Relaxed point defects in SnMgN2 (R-3m)

Each is one defect in a periodic cell, named by the atoms that it adds and removes. Nearby atoms may have rearranged, and its site needn't be the most stable one. Unless it was free, the lattice is the bulk crystal's, which may come from another functional.

One N vacancy (Mg25N49Sn25, net moment 1 μB), relaxed in r2SCAN+rVV10:
99
Lattice="-7.9008 -4.5615 5.1471 0 9.123 5.1471 -7.9008 4.5615 -5.1471" pbc="T T T"
Sn -7.901 4.562 -5.112
Mg -9.595 3.583 -2.605
Mg -6.207 3.583 -2.605
Mg -7.901 6.518 -2.605
N -9.522 1.807 -1.267
N -6.279 1.807 -1.267
N -11.097 4.535 -1.267
N -4.704 4.535 -1.267
N -9.476 7.343 -1.267
N -6.326 7.343 -1.267
N -12.658 1.815 -1.232
N -3.143 1.815 -1.232
N -7.901 10.055 -1.232
Sn -11.065 2.735 0.006
Sn -4.737 2.735 0.006
Sn -7.901 2.768 -0.024
Sn -9.454 5.458 -0.024
Sn -6.348 5.458 -0.024
Sn -7.901 8.215 0.006
N -11.065 0.907 1.234
N -7.901 0.933 1.214
N -4.736 0.907 1.234
N -12.648 3.648 1.234
N -3.154 3.648 1.234
N -11.043 6.376 1.214
N -4.758 6.376 1.214
N -9.484 9.129 1.234
N -6.318 9.129 1.234
N -14.236 0.904 1.283
N -1.566 0.904 1.283
N -9.51 3.632 1.285
N -6.292 3.632 1.285
N -7.901 6.42 1.285
N -7.901 11.876 1.283
Mg -11.033 -0.915 2.568
Mg -7.901 -0.905 2.569
Mg -4.769 -0.915 2.568
Mg -12.644 1.823 2.574
Mg -9.478 1.829 2.568
Mg -6.324 1.829 2.568
Mg -3.158 1.823 2.574
Mg -14.21 4.587 2.568
Mg -11.056 4.562 2.568
Mg -7.901 4.562 2.576
Mg -4.746 4.562 2.568
Mg -1.592 4.587 2.568
Mg -12.635 7.295 2.569
Mg -9.479 7.294 2.568
Mg -6.323 7.294 2.568
Mg -3.166 7.295 2.569
Mg -11.078 10.012 2.568
Mg -7.901 10.038 2.574
Mg -4.724 10.012 2.568
N -7.901 -2.74 3.924
N -9.474 0.004 3.901
N -6.328 0.004 3.901
N -11.065 2.734 3.908
N -7.901 2.74 3.914
N -4.736 2.734 3.908
N -12.634 5.478 3.901
N -9.478 5.472 3.914
N -6.323 5.472 3.914
N -3.167 5.478 3.901
N -14.224 8.213 3.924
N -11.062 8.202 3.901
N -7.901 8.216 3.908
N -4.74 8.202 3.901
N -1.577 8.213 3.924
Sn -9.481 -1.821 5.145
Sn -6.32 -1.821 5.145
Sn -11.064 0.911 5.139
Sn -7.901 0.919 5.142
Sn -4.737 0.911 5.139
Sn -12.644 3.647 5.139
Sn -9.482 3.648 5.149
Sn -6.319 3.648 5.149
Sn -3.158 3.647 5.139
Sn -14.219 6.384 5.145
Sn -11.055 6.383 5.142
Sn -7.901 6.388 5.149
Sn -4.746 6.383 5.142
Sn -1.583 6.384 5.145
Sn -12.638 9.122 5.145
Sn -9.48 9.127 5.139
Sn -6.321 9.127 5.139
Sn -3.163 9.122 5.145
N -7.901 -0.895 6.378
N -9.485 1.826 6.389
N -6.317 1.826 6.389
N -11.062 4.557 6.389
N -7.901 4.562 6.395
N -4.74 4.557 6.389
N -12.626 7.29 6.378
N -9.477 7.301 6.389
N -6.324 7.301 6.389
N -3.175 7.29 6.378
Mg -7.901 2.746 7.727
Mg -9.473 5.469 7.727
Mg -6.328 5.469 7.727
